Relaxed structures from a DFT study of Mg on Al's site at the threading screw (c-type) dislocation in AlN (P63mc)

They can include metastable forms and reference structures, such as a clean host or a free molecule. Learned potentials proposed many of the starting structures, and made any amorphous part.

The defect in the dipole's cell (Al335MgN336, charge +1), relaxed in r2SCAN:
672
Lattice="17.0646 -18.8737 2.4891 20.2065 18.8737 -2.4891 0 0 9.9566" pbc="T T T"
N 17.382 11.676 -1.358
N 26.645 11.684 -1.411
N 15.854 14.329 -1.383
N 20.461 11.698 -1.218
N 23.554 11.696 -1.237
N 18.908 14.415 -1.119
N 22.009 14.407 -1.054
Al 14.231 9.893 -1.049
Al 26.668 9.885 -0.863
Al 15.799 12.542 -0.862
Al 15.8 7.227 -0.84
Al 17.352 9.886 -0.786
N 20.449 17.112 -0.796
Al 18.897 7.193 -0.658
Al 25.107 7.197 -0.736
Al 20.451 9.89 -0.664
Al 23.558 9.891 -0.69
Al 25.121 12.579 -0.673
Al 17.342 4.507 -0.566
Al 22.002 7.193 -0.624
Al 18.899 12.584 -0.643
Al 22.01 12.585 -0.58
Al 20.444 4.5 -0.471
Al 23.556 4.498 -0.517
Al 17.328 15.249 -0.53
Al 20.457 15.275 -0.396
Al 18.892 1.811 -0.237
Al 21.996 1.808 -0.225
N 4.921 4.508 -0.105
Al 1.836 0.876 0.108
Al 4.917 0.881 0.095
N 31.494 1.762 0.133
N 7.985 4.618 0.091
Al 14.109 -0.921 0.195
Al 7.952 0.928 0.249
Al 36.026 0.855 0.175
N 9.341 2.08 0.172
Al 26.529 -0.935 0.267
N 32.877 4.501 0.286
N 9.6 7.211 0.389
Al 15.764 -3.578 0.494
Al 25.064 -3.603 0.502
Al 6.465 3.598 0.48
N 11.155 9.896 0.521
N 11.066 -4.503 0.605
N 29.772 -4.514 0.605
N 11.162 4.511 0.578
Al 29.633 -1.486 0.684
Al 11.069 1.503 0.671
N 29.769 4.46 0.744
N 12.712 7.213 0.743
Al 12.664 -3.527 0.828
Al 7.984 6.353 0.8
Al 26.594 -6.351 0.864
Al 28.061 -3.784 0.894
Al 9.455 3.778 0.876
N 28.203 7.175 0.907
N 14.262 9.91 0.852
N 31.428 -1.992 1.045
N 12.875 1.967 1.031
Al 31.386 3.472 0.968
N 26.639 9.87 1.037
N 15.817 12.62 1.033
N 7.981 -4.486 1.06
N 26.628 4.486 1.15
N 14.282 4.56 1.085
N 15.818 7.218 1.06
N 17.364 9.91 1.113
Al 11.133 -6.284 1.189
Al 29.731 -6.304 1.231
N 9.566 -1.734 1.226
Al 11.122 6.312 1.154
N 18.9 7.189 1.242
N 25.085 7.186 1.16
N 20.45 9.903 1.236
N 23.543 9.897 1.21
N 25.095 12.594 1.229
Al 9.574 -8.986 1.337
N 4.905 -4.475 1.348
N 28.226 1.756 1.261
N 17.343 4.478 1.334
Al 29.799 6.267 1.316
N 21.993 7.188 1.278
Al 12.675 9.007 1.295
N 18.904 12.629 1.255
N 22 12.607 1.319
N 20.438 4.477 1.43
N 23.539 4.478 1.386
Al 14.226 11.704 1.434
N 17.337 15.374 1.359
Al 9.568 -3.615 1.514
N 6.435 -1.775 1.53
Al 12.705 3.688 1.55
Al 28.227 8.976 1.483
N 20.451 15.315 1.5
Al 8.019 -6.298 1.559
Al 31.306 -3.724 1.584
N 34.366 -1.745 1.633
N 15.765 1.75 1.572
N 25.058 1.779 1.574
Al 28.218 3.62 1.6
Al 14.237 6.35 1.56
Al 15.787 9.015 1.599
N 3.355 -1.77 1.672
N 18.872 1.771 1.663
N 21.974 1.773 1.675
Al 26.661 6.3 1.657
Al 25.105 8.984 1.724
Al 26.656 11.649 1.672
Al 17.337 11.701 1.721
Al 15.729 14.423 1.686
Al 17.332 6.301 1.8
Al 18.891 8.994 1.785
Al 21.998 8.993 1.83
Al 23.556 11.684 1.841
Al 6.474 -3.609 1.919
Al 15.769 3.61 1.905
Al 20.44 6.296 1.906
Al 23.548 6.296 1.864
Al 20.444 11.695 1.858
N 17.293 -0.93 1.986
N 20.41 -0.923 1.975
N 23.503 -0.93 2.005
N 1.806 0.921 2.007
N 4.91 0.929 2
Al 25.099 3.611 1.973
Al 18.877 14.403 1.957
Al 22.005 14.379 2.022
Al 3.365 -3.602 2.076
N 14.087 -0.977 2.115
N 26.517 -0.937 2.129
N 7.954 0.941 2.114
N 35.943 0.932 2.075
Al 18.877 3.603 2.068
Al 21.986 3.603 2.088
Al 32.648 -1.125 2.159
Al 7.891 -0.886 2.223
Al 10.676 -0.712 2.204
Al 14.132 0.949 2.182
N 18.876 -14.378 2.348
N 18.864 -3.612 2.255
N 21.976 -3.614 2.268
Al 4.904 -0.912 2.34
Al 29.322 0.772 2.285
Al 17.308 0.911 2.33
Al 26.505 0.881 2.27
Al 20.458 17.071 2.277
N 20.424 -6.297 2.435
N 15.747 -3.619 2.389
N 25.085 -3.624 2.408
Al 1.81 -0.913 2.385
N 29.496 -0.949 2.397
Al 35.96 -0.912 2.376
Al 20.417 0.91 2.363
Al 23.507 0.908 2.353
N 10.983 1.005 2.436
N 6.478 3.623 2.386
N 15.755 -14.391 2.472
N 17.318 -11.693 2.534
N 20.428 -11.68 2.49
N 18.872 -8.992 2.525
N 21.979 -8.979 2.548
N 17.315 -6.301 2.494
N 23.538 -6.305 2.522
N 23.524 -11.645 2.6
N 15.768 -9.004 2.646
N 14.21 -11.679 2.724
N 25.098 -8.995 2.72
N 14.207 -6.342 2.698
N 12.635 -3.683 2.732
Al 15.734 -1.767 2.725
Al 18.857 -1.782 2.66
Al 21.956 -1.785 2.674
Al 3.367 1.782 2.685
N 9.557 3.703 2.735
N 8.027 6.331 2.7
N 26.641 -6.326 2.764
N 28.165 -3.691 2.752
Al 25.02 -1.794 2.793
Al 6.446 1.787 2.776
Al 17.34 -15.3 2.906
Al 20.436 -15.295 2.865
N 12.646 -8.997 2.905
Al 20.419 -4.48 2.907
N 32.739 0.69 2.869
N 31.307 3.592 2.889
Al 18.884 -12.597 3.047
N 11.092 -11.69 3.032
Al 17.322 -4.479 2.966
Al 23.518 -4.489 2.985
Al 28.033 -1.845 3.001
Al 34.429 1.734 2.952
Al 9.498 1.857 3.041
Al 4.916 4.487 2.971
Al 14.236 -15.339 3.102
Al 21.976 -12.585 3.081
Al 20.428 -9.887 3.11
Al 18.878 -7.185 3.072
Al 21.971 -7.178 3.091
N 11.086 -6.307 3.089
N 29.773 -6.276 3.133
N 11.162 6.287 3.054
Al 15.782 -12.6 3.164
Al 17.336 -9.899 3.157
Al 23.515 -9.869 3.216
N 9.54 -8.997 3.235
Al 15.79 -7.204 3.202
Al 14.24 -4.539 3.18
Al 7.983 4.529 3.223
N 29.746 6.277 3.218
N 12.713 8.985 3.195
Al 14.235 -9.889 3.347
Al 25.065 -7.198 3.261
Al 26.595 -4.523 3.256
Al 12.724 -1.959 3.317
Al 32.891 4.508 3.314
N 14.269 11.695 3.332
Al 12.688 -12.588 3.424
N 9.426 -3.726 3.383
N 31.308 -3.545 3.436
N 12.671 3.529 3.446
N 28.197 8.98 3.383
Al 26.634 -9.872 3.458
Al 12.681 -7.203 3.489
N 7.96 -6.333 3.459
N 28.085 3.691 3.483
N 14.251 6.28 3.454
Al 9.569 7.201 3.46
N 15.81 8.988 3.497
Al 11.128 -9.899 3.646
Al 28.184 -7.182 3.556
Al 31.327 1.925 3.618
N 26.614 6.322 3.557
N 25.084 8.992 3.624
Al 11.127 9.9 3.6
N 17.369 11.695 3.616
N 26.639 11.666 3.572
N 15.839 14.417 3.574
Al 11.102 -4.516 3.671
Al 29.725 -4.481 3.709
Al 11.078 4.506 3.676
N 17.348 6.274 3.699
N 18.906 8.983 3.684
N 21.998 8.986 3.73
N 23.552 11.699 3.741
Al 9.57 -7.211 3.848
N 6.432 -3.578 3.828
N 10.964 -1.369 3.8
N 15.785 3.566 3.796
Al 29.746 4.496 3.797
N 20.444 6.276 3.806
N 23.535 6.278 3.766
Al 12.666 7.201 3.832
N 20.459 11.696 3.758
N 25.072 3.574 3.882
Al 14.228 9.899 3.929
N 18.921 14.406 3.853
N 22.016 14.405 3.923
N 3.343 -3.572 3.975
N 29.602 1.292 3.973
N 18.883 3.575 3.966
N 21.979 3.573 3.987
Al 28.218 7.198 3.972
N 7.907 -0.867 4.07
N 32.777 -0.468 4.076
N 14.122 0.867 4.096
N 26.542 0.86 4.124
Al 14.197 4.493 4.139
Al 15.776 7.199 4.136
Al 26.664 9.874 4.117
Al 15.788 12.594 4.088
Al 7.972 -4.596 4.176
Al 9.291 -2.056 4.204
N 4.887 -0.877 4.239
N 17.304 0.877 4.222
Al 12.454 1.767 4.248
Al 25.089 7.216 4.242
Al 17.339 9.891 4.186
N 20.48 17.107 4.179
Mg 30.532 -1.565 4.272
N 1.803 -0.877 4.283
N 35.981 -0.838 4.266
N 20.418 0.88 4.261
N 23.507 0.874 4.252
Al 27.916 2.03 4.317
Al 26.607 4.583 4.253
Al 18.883 7.192 4.317
Al 20.446 9.889 4.312
Al 23.552 9.896 4.288
Al 18.899 12.582 4.331
Al 25.122 12.58 4.305
Al 4.906 -4.505 4.426
Al 17.31 4.498 4.409
Al 21.991 7.196 4.355
Al 22.01 12.584 4.397
Al 17.356 15.271 4.403
Al 20.427 4.499 4.506
Al 23.532 4.503 4.464
N 15.801 -1.825 4.62
N 18.888 -1.811 4.559
N 22.001 -1.811 4.575
Al 34.387 -1.72 4.606
N 3.392 1.811 4.584
Al 15.703 1.805 4.592
Al 20.469 15.27 4.576
Al 6.441 -1.81 4.667
N 25.141 -1.812 4.696
N 6.526 1.81 4.676
Al 18.854 1.809 4.733
Al 25.048 1.804 4.7
N 17.318 -15.269 4.804
N 20.431 -15.264 4.766
N 20.437 -4.5 4.808
Al 3.359 -1.81 4.756
Al 21.965 1.807 4.757
N 34.475 1.865 4.847
N 18.878 -12.582 4.947
N 17.328 -4.509 4.866
N 23.56 -4.502 4.888
N 28.336 -1.847 4.879
N 9.705 1.859 4.898
N 4.944 4.499 4.873
N 14.185 -15.324 5.005
N 21.988 -12.57 4.982
N 20.435 -9.885 5.01
N 18.881 -7.197 4.972
N 21.992 -7.187 4.992
N 15.758 -12.593 5.062
N 17.327 -9.903 5.056
N 23.543 -9.873 5.115
N 15.786 -7.232 5.1
N 14.265 -4.619 5.075
N 26.685 -4.511 5.148
Al 17.343 -0.881 5.058
Al 20.437 -0.884 5.053
Al 23.551 -0.885 5.093
Al 1.844 0.885 5.08
Al 4.95 0.88 5.083
N 8.062 4.518 5.112
Al 17.329 -17.095 5.208
N 14.21 -9.89 5.246
N 25.109 -7.198 5.158
N 12.911 -2.077 5.151
Al 14.303 -0.925 5.222
Al 26.754 -0.934 5.2
Al 8.139 0.923 5.178
Al 36.04 0.896 5.164
N 32.9 4.612 5.215
N 12.655 -12.569 5.317
Al 18.885 -3.579 5.334
Al 21.988 -3.582 5.345
Al 18.885 -14.395 5.427
N 26.671 -9.88 5.357
N 12.65 -7.213 5.391
N 31.505 2.091 5.438
N 9.612 7.197 5.357
Al 15.779 -14.408 5.534
N 11.095 -9.902 5.548
N 28.241 -7.186 5.454
Al 20.432 -6.277 5.513
Al 15.789 -3.595 5.455
Al 25.095 -3.587 5.497
Al 32.961 1.038 5.497
Al 6.487 3.581 5.474
N 11.156 9.882 5.498
Al 17.336 -11.701 5.608
Al 20.431 -11.686 5.568
Al 18.884 -8.987 5.601
Al 21.978 -8.975 5.629
Al 17.339 -6.287 5.569
Al 23.535 -6.281 5.604
N 11.089 -4.509 5.57
N 29.826 -4.459 5.615
N 11.181 4.505 5.569
Al 23.518 -11.667 5.687
Al 15.798 -9.005 5.726
N 9.541 -7.208 5.749
Al 11.184 -1.498 5.651
N 29.717 4.506 5.705
N 12.707 7.195 5.728
Al 14.239 -11.683 5.796
Al 25.082 -8.984 5.799
Al 14.268 -6.35 5.792
Al 26.64 -6.291 5.836
Al 28.203 -3.528 5.82
Al 9.586 3.532 5.797
Al 8.023 6.296 5.77
N 14.262 9.885 5.828
Al 12.799 -3.773 5.861
Al 29.763 1.543 5.861
N 28.183 7.209 5.874
Al 12.681 -8.999 5.982
N 9.377 -1.964 6.016
Al 31.425 3.823 6.045
N 14.267 4.489 6.021
N 15.81 7.192 6.032
N 26.644 9.9 6.017
N 15.85 12.537 5.988
Al 11.129 -11.688 6.116
N 7.97 -4.555 6.08
N 27.972 1.972 6.138
Al 11.118 6.289 6.143
N 25.074 7.214 6.142
N 17.371 9.876 6.085
Al 11.132 -6.305 6.154
Al 29.745 -6.26 6.216
N 12.681 1.737 6.191
N 26.592 4.56 6.159
N 18.902 7.179 6.218
N 20.457 9.892 6.214
N 23.544 9.906 6.188
N 18.925 12.59 6.233
N 25.108 12.607 6.204
Al 9.577 -8.996 6.312
N 4.907 -4.472 6.325
N 31.432 -1.595 6.331
N 17.342 4.479 6.312
Al 29.768 6.318 6.29
N 21.993 7.186 6.256
Al 12.675 8.99 6.272
N 22.011 12.603 6.297
N 17.406 15.276 6.316
N 20.441 4.474 6.408
N 23.534 4.476 6.364
Al 14.237 11.671 6.403
Al 9.548 -3.681 6.54
Al 31.333 -3.539 6.491
N 34.471 -1.742 6.499
N 15.812 1.777 6.496
Al 12.682 3.62 6.477
Al 14.23 6.303 6.513
Al 28.226 9.002 6.463
N 20.481 15.296 6.476
Al 8.015 -6.343 6.561
N 6.487 -1.748 6.563
N 25.085 1.75 6.597
N 18.889 1.772 6.635
Al 15.787 8.99 6.571
Al 26.679 11.688 6.65
N 3.378 -1.768 6.657
N 21.988 1.769 6.658
Al 28.154 3.706 6.654
Al 26.646 6.35 6.656
Al 25.107 9.007 6.706
Al 17.363 11.651 6.697
Al 15.853 14.268 6.674
Al 17.333 6.297 6.778
Al 23.549 6.298 6.843
Al 18.899 8.98 6.763
Al 22.005 8.99 6.808
Al 20.463 11.678 6.837
Al 23.569 11.691 6.818
Al 6.483 -3.606 6.897
Al 15.775 3.612 6.882
Al 20.443 6.292 6.884
Al 18.927 14.354 6.93
N 17.34 -0.929 6.964
N 20.443 -0.924 6.953
N 23.562 -0.932 6.987
N 1.845 0.923 6.98
N 4.958 0.93 6.977
Al 18.882 3.603 7.042
Al 25.095 3.607 6.95
Al 22.031 14.373 7.001
N 17.347 -17.052 7.105
Al 3.373 -3.601 7.057
N 26.773 -0.984 7.119
N 14.297 -0.939 7.087
N 36.037 0.924 7.053
N 8.162 0.977 7.098
Al 21.989 3.6 7.068
N 18.882 -3.612 7.235
N 21.994 -3.615 7.244
Al 8.123 -0.945 7.17
Al 33.004 -0.943 7.234
Al 11.575 0.719 7.177
Al 14.359 0.889 7.193
Al 26.681 0.924 7.216
N 18.89 -14.374 7.328
Al 4.946 -0.91 7.322
Al 30.298 -0.609 7.336
Al 17.346 0.913 7.304
Al 20.434 0.909 7.341
Al 23.537 0.906 7.339
Al 20.502 17.05 7.26
N 15.782 -14.351 7.434
N 20.434 -6.299 7.413
N 15.772 -3.621 7.361
N 25.111 -3.625 7.391
N 11.27 -0.998 7.413
Al 1.838 -0.912 7.361
Al 36.018 -0.918 7.362
N 32.961 0.965 7.398
N 6.5 3.618 7.37
N 17.332 -11.68 7.508
N 20.441 -11.683 7.469
N 18.881 -8.99 7.502
N 21.99 -8.987 7.528
N 17.326 -6.302 7.47
N 23.548 -6.303 7.503
N 23.549 -11.676 7.583
N 15.777 -8.992 7.625
Al 18.887 -1.782 7.641
Al 21.989 -1.786 7.649
N 14.228 -11.646 7.696
N 25.103 -9.003 7.695
N 14.224 -6.327 7.692
N 26.656 -6.341 7.725
N 12.694 -3.697 7.72
N 28.226 -3.685 7.726
Al 15.807 -1.784 7.746
Al 25.112 -1.781 7.728
N 29.85 1.089 7.666
Al 3.402 1.782 7.659
Al 6.52 1.769 7.71
N 9.614 3.683 7.703
N 8.039 6.338 7.662
Al 20.45 -15.294 7.843
Al 34.572 1.845 7.823
Al 17.349 -15.283 7.883
N 12.648 -8.985 7.883
Al 17.337 -4.483 7.941
Al 20.433 -4.48 7.885
N 31.328 3.761 7.909
Al 18.893 -12.592 8.025
N 11.088 -11.668 8.02
Al 18.886 -7.184 8.05
Al 23.533 -4.484 7.967
Al 12.754 -1.85 8.019
Al 4.929 4.48 7.953
N 11.165 6.305 8.045
Al 14.258 -15.22 8.074
Al 15.798 -12.571 8.14
Al 21.988 -12.594 8.062
Al 17.344 -9.89 8.136
Al 20.435 -9.888 8.088
Al 21.979 -7.182 8.069
N 11.09 -6.28 8.055
N 29.78 -6.311 8.114
Al 23.527 -9.888 8.191
N 9.54 -8.973 8.213
Al 15.802 -7.196 8.188
Al 25.074 -7.205 8.231
Al 14.27 -4.521 8.206
Al 26.62 -4.541 8.189
Al 31.342 1.959 8.219
Al 8.011 4.54 8.152
N 29.734 6.301 8.191
N 12.714 8.991 8.173
Al 14.245 -9.865 8.326
Al 28.136 -1.963 8.301
Al 9.528 1.963 8.295
N 12.824 3.727 8.348
N 14.27 11.68 8.306
Al 12.715 -12.513 8.408
Al 26.636 -9.888 8.433
N 31.446 -3.754 8.366
N 9.581 -3.522 8.438
Al 32.941 4.553 8.362
N 14.292 6.333 8.414
Al 9.569 7.201 8.443
N 28.194 8.984 8.363
Al 12.684 -7.189 8.462
Al 28.185 -7.199 8.533
N 8 -6.273 8.456
N 28.208 3.563 8.547
N 15.823 9 8.473
Al 11.126 -9.875 8.629
Al 11.15 4.518 8.635
N 26.643 6.285 8.552
N 25.094 8.986 8.605
Al 11.121 9.885 8.578
Al 11.175 -4.496 8.668
Al 29.766 -4.526 8.661
N 17.362 6.282 8.681
N 23.546 6.274 8.742
N 18.916 8.979 8.664
N 22.003 8.985 8.709
Al 9.587 -7.187 8.839
N 6.466 -3.562 8.788
N 29.894 -1.398 8.818
N 11.286 1.373 8.775
N 15.817 3.579 8.792
N 25.095 3.568 8.844
Al 29.797 4.539 8.817
N 20.454 6.275 8.784
Al 12.682 7.212 8.798
N 18.904 3.575 8.942
N 3.368 -3.573 8.955
N 14.34 0.869 9.041
N 21.997 3.574 8.967
Al 28.224 7.202 8.966
Al 8.055 -4.485 9.134
N 33.011 -1.034 9.066
N 8.131 -0.864 9.085
N 26.703 0.858 9.128
Al 14.28 4.599 9.137
Al 31.55 -2.125 9.198
Al 9.806 -1.76 9.24
N 4.947 -0.877 9.215
N 17.36 0.878 9.203
N 20.445 0.88 9.24
N 23.551 0.876 9.233
Al 12.96 2.06 9.175
Al 26.665 4.504 9.224
N 1.833 -0.883 9.259
N 36.011 -0.901 9.265
Al 28.325 1.776 9.267
Al 4.941 -4.493 9.402
N 18.855 -1.81 9.541
N 21.963 -1.815 9.546
Al 6.552 -1.802 9.582
N 15.72 -1.809 9.648
N 25.04 -1.832 9.618
N 3.369 1.81 9.558
N 6.451 1.826 9.606
Al 15.81 1.811 9.633
Al 25.132 1.806 9.629
N 20.446 -15.263 9.743
Al 34.499 -1.893 9.686
Al 3.401 -1.81 9.726
Al 32.953 0.741 9.656
N 34.477 1.778 9.721
N 17.333 -15.261 9.785
N 17.301 -4.499 9.844
N 20.42 -4.499 9.786
N 18.883 -12.576 9.925
N 23.529 -4.512 9.866
N 12.534 -1.856 9.877
N 14.23 -15.215 9.969
N 15.774 -12.562 10.042
N 21.992 -12.577 9.962
N 17.324 -9.885 10.036
N 20.431 -9.885 9.989
N 18.87 -7.191 9.951
N 21.979 -7.192 9.968
Al 17.302 -0.879 10.048
Al 20.412 -0.884 10.031
N 23.535 -9.883 10.088
N 15.762 -7.197 10.085
N 25.079 -7.233 10.13
N 26.591 -4.624 10.083
N 14.184 -4.516 10.097
N 27.92 -2.083 10.135
Al 23.5 -0.888 10.057
Al 17.385 -17.089 10.193
N 14.21 -9.871 10.225
N 12.671 -12.539 10.308
N 26.665 -9.887 10.335
Al 18.867 -3.577 10.312
Al 21.968 -3.582 10.324
Al 18.9 -14.389 10.405
N 12.635 -7.198 10.36
N 28.217 -7.208 10.437
Al 15.811 -14.366 10.529
Al 20.436 -11.686 10.546
N 11.092 -9.885 10.526
Al 20.424 -6.276 10.491
Al 17.346 -11.682 10.591
Al 18.883 -8.98 10.581
Al 21.974 -8.978 10.605
Al 17.328 -6.276 10.552
Al 23.521 -6.29 10.578
Al 23.522 -11.673 10.657
Al 15.791 -8.98 10.706
N 9.542 -7.195 10.736
Al 14.252 -11.659 10.785
Al 25.069 -9.003 10.776
Al 14.228 -6.292 10.764
Al 12.68 -8.981 10.962
Al 11.13 -11.672 11.091
N 17.339 -17.073 12.091
